Relaxed crystal structures

CrBr2F2 (Cmmm), relaxed in r2SCAN+rVV10:
{"group": "Cmmm", "cell": {"a": 7.735, "b": 8.636, "c": 2.919}, "sites": [["Cr", "2a", 0, 0, 0], ["Br", "4i", 0, 0.2881, 0], ["F", "4h", 0.1609, 0, 0.5]]}

KCrF3 (I4/mcm), relaxed in r2SCAN+rVV10:
{"group": "I4/mcm", "cell": {"a": 6.006, "c": 7.944}, "sites": [["K", "4a", 0, 0, 0.25], ["Cr", "4d", 0, 0.5, 0], ["F", "4b", 0, 0.5, 0.25], ["F", "8h", 0.2308, 0.7308, 0]]}

CrF2 (P21/c), relaxed in r2SCAN+rVV10:
{"group": "P2_1/n", "cell": {"a": 4.698, "b": 4.627, "c": 3.563, "beta": 97.96}, "sites": [["Cr", "2a", 0, 0, 0], ["F", "4e", 0.2917, 0.308, 0.0448]]}

Cr2CClF (P3m1), relaxed in r2SCAN+rVV10:
{"group": "P3m1", "cell": {"a": 3.113, "c": 7.509}, "sites": [["C", "1a", 0, 0, 0], ["Cr", "1b", "1/3", "2/3", 0.1373], ["Cr", "1c", "2/3", "1/3", 0.8613], ["F", "1c", "2/3", "1/3", 0.2873], ["Cl", "1b", "1/3", "2/3", 0.6462]]}

Cr2CF2 (P63mc), relaxed in r2SCAN+rVV10:
{"group": "P6_3mc", "cell": {"a": 3.029, "c": 13.314}, "sites": [["C", "2b", "1/3", "2/3", 0], ["Cr", "2b", "1/3", "2/3", 0.5801], ["Cr", "2a", 0, 0, 0.4198], ["F", "2a", 0, 0, 0.1663], ["F", "2b", "1/3", "2/3", 0.3338]]}

La2Cr2N3F3 (Pmc21), relaxed in r2SCAN+rVV10:
{"group": "Pmc2_1", "cell": {"a": 7.876, "b": 5.691, "c": 5.576}, "sites": [["La", "2a", 0, 0.7786, 0.03], ["La", "2b", 0.5, 0.7792, 0.9838], ["Cr", "4c", 0.2367, 0.2155, 0.007], ["N", "2a", 0, 0.2146, 1.0041], ["N", "4c", 0.2856, 0.0323, 0.7292], ["F", "2b", 0.5, 0.3276, 0.0164], ["F", "4c", 0.2377, 0.4657, 0.2991]]}

Cr3COF3 (Imm2), relaxed in r2SCAN+rVV10:
{"group": "Imm2", "cell": {"a": 4.079, "b": 3.019, "c": 13.818}, "sites": [["C", "2a", 0, 0, 0], ["Cr", "2b", 0, 0.5, 0.5212], ["Cr", "2b", 0, 0.5, 0.1094], ["Cr", "2b", 0, 0.5, 0.8963], ["O", "2a", 0, 0, 0.6048], ["F", "2a", 0, 0, 0.201], ["F", "2a", 0, 0, 0.4079], ["F", "2a", 0, 0, 0.8043]]}

Cr2CF2 (R3m), relaxed in r2SCAN+rVV10:
{"group": "R3m", "cell": {"a": 2.962, "c": 20.953}, "sites": [["C", "3a", 0, 0, 0], ["Cr", "3a", 0, 0, 0.3901], ["Cr", "3a", 0, 0, 0.2766], ["F", "3a", 0, 0, 0.7789], ["F", "3a", 0, 0, 0.5544]]}

Cs3Cr2H3F6 (R3m), relaxed in r2SCAN+rVV10:
{"group": "R3m", "cell": {"a": 6.213, "c": 22.4}, "sites": [["Cs", "3a", 0, 0, 0.3333], ["Cs", "3a", 0, 0, 0.7874], ["Cs", "3a", 0, 0, 0.5394], ["Cr", "3a", 0, 0, 0.0592], ["Cr", "3a", 0, 0, 0.9519], ["H", "9b", 0.8774, 0.1226, 0.0054], ["F", "9b", 0.1494, 0.8506, 0.1029], ["F", "9b", 0.144, 0.856, 0.9047]]}

CsCrH2F2 (R3m), relaxed in r2SCAN+rVV10:
{"group": "R3m", "cell": {"a": 6.24, "c": 30.107}, "sites": [["Cs", "3a", 0, 0, 0.3711], ["Cs", "3a", 0, 0, 0.2014], ["Cs", "3a", 0, 0, 0.7944], ["Cr", "3a", 0, 0, 0.074], ["Cr", "3a", 0, 0, 0.9939], ["Cr", "3a", 0, 0, 0.9145], ["H", "9b", 0.8786, 0.1214, 0.0331], ["H", "9b", 0.1215, 0.8785, 0.9572], ["F", "9b", 0.1447, 0.8553, 0.1078], ["F", "9b", 0.8582, 0.1418, 0.8805]]}

Cs3Cr2H3F6 (P3m1), relaxed in r2SCAN+rVV10:
{"group": "P3m1", "cell": {"a": 6.016, "c": 7.662}, "sites": [["Cs", "1a", 0, 0, 0], ["Cs", "1c", "2/3", "1/3", 0.3555], ["Cs", "1b", "1/3", "2/3", 0.6413], ["Cr", "1b", "1/3", "2/3", 0.1482], ["Cr", "1c", "2/3", "1/3", 0.8551], ["F", "3d", 0.494, 0.506, 0.0035], ["F", "3d", 0.1877, 0.8123, 0.2891], ["H", "3d", 0.7923, 0.2077, 0.7238]]}

Cs3Cr2H3F6 (Cm), relaxed in r2SCAN+rVV10:
{"group": "Cm", "cell": {"a": 10.786, "b": 6.225, "c": 8.217, "beta": 115.79}, "sites": [["Cs", "2a", 0.3333, 0, 0], ["Cs", "2a", 0.783, 0, 0.356], ["Cs", "2a", 0.5506, 0, 0.637], ["Cr", "2a", 0.0569, 0, 0.1885], ["Cr", "2a", 0.9481, 0, 0.8542], ["F", "2a", 0.8473, 0, 0.0067], ["H", "4b", 0.0624, 0.1807, 0.0223], ["H", "2a", 0.2257, 0, 0.2917], ["F", "4b", 0.0273, 0.2253, 0.3207], ["F", "2a", 0.0517, 0, 0.723], ["F", "4b", 0.8339, 0.2184, 0.7073]]}
